Relaxed structures: R-3m CuAlO2(01-12) on Fm-3m HfO2(110)

3 cells of CuAlO2(01-12) on 3 of HfO2(110), with [01-1-1] along [1-1-2]; the film is strained by +4.9% and +2.6% in the plane and −2.3% along its normal. The learned potential PET-MAD placed the film on the substrate, for up to three pairs of terminations. DFT then relaxed up to 6 Å on each side of the interface, with the rest of the substrate held and the rest of the film rigid, and the same atoms of each slab alone.

The interface (24 Al, 24 Cu, 33 Hf and 114 O atoms), relaxed in r2SCAN+rVV10:
195
Lattice="3.5624 5.0379 0 -7.1247 5.0379 0 0 0 50.4" pbc="T T F"
O -5.343 3.824 6.745
O -1.781 3.824 6.745
O 1.782 3.824 6.745
O -5.343 6.25 6.748
O -1.781 6.25 6.748
O 1.782 6.25 6.748
Hf -3.561 5.034 7.003
Hf 0.001 5.034 7.003
Hf -3.561 10.072 7.003
Hf -1.779 2.517 8.4
Hf -5.342 7.554 8.4
Hf -1.779 7.554 8.4
O 0.001 1.262 8.572
O -3.56 3.763 8.571
O 0.002 3.763 8.571
O -3.561 6.3 8.572
O 0.001 6.3 8.572
O -3.56 8.801 8.571
Hf -0.001 0 10.424
O -1.78 1.262 10.352
O -5.343 3.783 10.352
O -1.781 3.783 10.352
O 1.782 3.783 10.352
Hf -3.563 5.038 10.424
Hf -0.001 5.038 10.424
O -5.343 6.3 10.352
O -1.78 6.3 10.352
O 0 1.26 12.138
Hf -1.781 2.519 12.138
Hf 1.781 2.519 12.138
O -3.562 3.778 12.138
O 0 3.779 12.138
O -3.562 6.297 12.138
O 0 6.297 12.138
Hf -1.781 7.557 12.138
O -3.562 8.816 12.138
Hf 0 0 13.919
O -1.781 1.259 13.919
O -5.344 3.778 13.919
O -1.781 3.778 13.919
O 1.781 3.779 13.919
Hf -3.562 5.038 13.919
Hf 0 5.038 13.919
O -5.343 6.297 13.919
O -1.781 6.297 13.919
O 0 1.26 15.7
Hf -1.781 2.519 15.7
Hf 1.781 2.519 15.7
O -3.562 3.778 15.7
O 0 3.779 15.7
O -3.562 6.297 15.7
O 0 6.297 15.7
Hf -1.781 7.557 15.7
O -3.562 8.816 15.7
Hf 0 0 17.481
O -1.781 1.259 17.481
O -5.344 3.778 17.481
O -1.781 3.778 17.481
O 1.781 3.779 17.481
Hf -3.562 5.038 17.481
Hf 0 5.038 17.481
O -5.343 6.297 17.481
O -1.781 6.297 17.481
O 0 1.26 19.262
Hf -1.781 2.519 19.262
Hf 1.781 2.519 19.262
O -3.562 3.778 19.262
O 0 3.779 19.262
O -3.562 6.297 19.262
O 0 6.297 19.262
Hf -1.781 7.557 19.262
O -3.562 8.816 19.262
Hf -3.634 5.033 21.046
Hf 0.111 5.045 21.014
O 1.809 6.194 20.962
O -1.731 8.709 21.012
O -1.959 3.681 21.109
O 1.842 3.658 21.078
O -5.419 6.183 21.082
O -1.701 6.202 21.106
Hf -3.578 10.015 21.072
O -0.027 3.834 22.696
O -3.541 6.361 22.744
Hf -1.802 7.471 22.815
Hf -1.811 2.665 22.866
O 0.19 6.314 22.892
O -3.383 8.888 22.88
O -0.206 1.359 22.951
Hf -5.387 7.438 22.965
O -3.785 3.827 23.073
O -5.295 5.941 24.397
O 1.663 3.685 24.496
Hf 0.016 4.97 24.46
O -1.72 3.774 24.551
Hf -3.42 5.132 24.631
Hf 3.43 5.058 24.64
O -1.718 6.3 24.57
O 1.629 5.977 25.34
O -2.752 8.665 25.497
O -3.926 4.515 26.587
O 0.358 0.957 26.685
O -1.809 2.928 27.145
Al -1.432 1.146 27.155
Cu 1.474 2.486 27.175
Al -2.731 9.218 27.181
Cu -2.977 6.001 27.344
Al -3.598 2.873 27.413
Cu -0.766 4.414 27.376
O 2.552 4.022 27.637
O 0.261 5.977 27.636
O -1.933 7.571 27.689
O -5.966 4.607 29.01
O -1.199 1.191 29.07
O -3.551 3.004 29.229
Cu -0.114 2.717 29.523
Al 2.804 4.418 29.462
Cu -4.893 6.138 29.452
Al 0.504 6.144 29.53
Al -1.884 7.859 29.541
Cu -2.48 4.504 29.63
O 0.919 4.28 29.944
O -3.785 7.633 29.934
O -1.394 6.008 29.953
O 3.055 4.737 31.322
O 0.693 6.423 31.361
O -1.704 8.121 31.367
Cu 0.569 1.233 31.799
Cu -1.806 2.912 31.799
Cu -4.181 4.591 31.799
Al 1.164 4.591 31.797
Al -1.211 6.27 31.797
Al -3.586 7.95 31.797
O 1.654 2.777 32.279
O -0.721 4.456 32.279
O -3.096 6.135 32.279
O 1.446 4.983 33.619
O -0.929 6.662 33.619
O -3.304 8.341 33.619
Cu -1.032 1.487 34.103
Cu -3.407 3.166 34.103
Al 1.938 3.166 34.101
Cu -5.782 4.846 34.103
Al -0.437 4.845 34.101
Al -2.812 6.525 34.101
O 0.053 3.031 34.583
O -2.322 4.711 34.583
O -4.697 6.39 34.583
O 2.22 3.558 35.923
O -0.155 5.237 35.923
O -2.53 6.917 35.923
Al 0.336 3.421 36.405
Al -2.039 5.1 36.405
Cu 3.304 5.1 36.407
Al -4.414 6.779 36.405
Cu 0.929 6.779 36.407
Cu -1.446 8.459 36.407
O 0.826 1.607 36.887
O -1.549 3.286 36.887
O -3.923 4.965 36.887
O 0.618 3.812 38.227
O -1.756 5.492 38.227
O -4.131 7.171 38.227
Al 1.11 1.996 38.708
Al -1.265 3.675 38.708
Al -3.64 5.354 38.708
Cu 1.703 5.355 38.71
Cu -0.672 7.034 38.71
Cu -3.047 8.713 38.71
O -0.78 1.845 39.156
O -3.155 3.524 39.156
O -5.53 5.204 39.156
O 1.311 2.282 40.578
O -1.064 3.962 40.578
O -3.439 5.641 40.578
Al -0.577 2.132 41.003
Al -2.951 3.812 41.003
Cu 2.384 3.797 40.96
Al -5.326 5.491 41.003
Cu 0.009 5.476 40.96
Cu -2.366 7.156 40.96
O -0.101 0.285 41.349
O -2.476 1.965 41.349
O -4.851 3.644 41.349
O -0.428 2.344 42.932
O -2.803 4.023 42.932
O -5.178 5.702 42.932
Al -0.028 0.386 43.177
Al -2.403 2.066 43.177
Al -4.778 3.745 43.177
Cu 0.682 3.908 43.256
Cu -1.693 5.588 43.256
Cu -4.068 7.267 43.256
O 1.754 5.426 43.645
O -0.62 7.106 43.645
O -2.995 8.785 43.645

The strained slab of R-3m CuAlO2(01-12) alone (24 Al, 24 Cu and 48 O atoms), relaxed in r2SCAN+rVV10:
96
Lattice="3.5624 5.0379 0 -7.1247 5.0379 0 0 0 30.24" pbc="T T F"
O 0.498 1.131 6.736
O -1.876 2.81 6.736
O -4.251 4.489 6.736
Cu 1.57 2.646 7.141
Cu -0.805 4.326 7.141
Cu -3.18 6.005 7.141
Al -1.278 1.138 7.206
Al -3.653 2.817 7.206
Al -6.028 4.496 7.207
O 2.681 4.218 7.448
O 0.306 5.897 7.449
O -2.069 7.576 7.448
O -1.203 1.244 9.027
O -3.577 2.924 9.027
O -5.952 4.603 9.027
Cu -0.124 2.77 9.424
Cu -2.499 4.45 9.424
Al 2.836 4.436 9.373
Cu -4.873 6.129 9.424
Al 0.461 6.116 9.373
Al -1.914 7.795 9.373
O 0.95 4.289 9.797
O -1.425 5.968 9.797
O -3.8 7.648 9.797
O 3.042 4.727 11.218
O 0.667 6.407 11.218
O -1.708 8.086 11.218
Cu 0.559 1.218 11.666
Cu -1.816 2.897 11.666
Cu -4.191 4.577 11.666
Al 1.154 4.576 11.664
Al -1.221 6.256 11.664
Al -3.596 7.935 11.664
O 1.644 2.762 12.146
O -0.731 4.441 12.146
O -3.106 6.121 12.146
O 1.436 4.968 13.486
O -0.939 6.647 13.486
O -3.314 8.327 13.486
Cu -1.042 1.472 13.97
Cu -3.417 3.152 13.97
Al 1.927 3.152 13.968
Cu -5.792 4.831 13.97
Al -0.448 4.831 13.968
Al -2.823 6.51 13.968
O 0.042 3.017 14.45
O -2.333 4.696 14.45
O -4.707 6.375 14.45
O 2.209 3.543 15.79
O -0.166 5.223 15.79
O -2.54 6.902 15.79
Al 0.326 3.406 16.272
Al -2.049 5.085 16.272
Cu 3.294 5.086 16.273
Al -4.424 6.765 16.272
Cu 0.919 6.765 16.273
Cu -1.456 8.444 16.273
O 0.816 1.592 16.754
O -1.559 3.271 16.754
O -3.934 4.95 16.754
O 0.608 3.798 18.094
O -1.767 5.477 18.094
O -4.142 7.156 18.094
Al 1.1 1.981 18.575
Al -1.275 3.661 18.575
Al -3.65 5.34 18.575
Cu 1.693 5.34 18.577
Cu -0.682 7.019 18.577
Cu -3.057 8.699 18.577
O -0.79 1.83 19.023
O -3.165 3.51 19.023
O -5.54 5.189 19.023
O 1.301 2.268 20.445
O -1.074 3.947 20.445
O -3.449 5.626 20.445
Cu 2.374 3.782 20.827
Cu -0.001 5.462 20.827
Cu -2.376 7.141 20.827
Al -0.587 2.118 20.87
Al -2.962 3.797 20.87
Al -5.337 5.476 20.87
O -0.111 0.271 21.216
O -2.486 1.95 21.216
O -4.861 3.629 21.216
O -0.439 2.329 22.799
O -2.814 4.008 22.799
O -5.189 5.688 22.799
Al -0.039 0.371 23.044
Al -2.414 2.051 23.044
Al -4.789 3.73 23.044
Cu 0.671 3.894 23.122
Cu -1.704 5.573 23.122
Cu -4.079 7.252 23.122
O 1.744 5.412 23.511
O -0.631 7.091 23.511
O -3.006 8.771 23.511
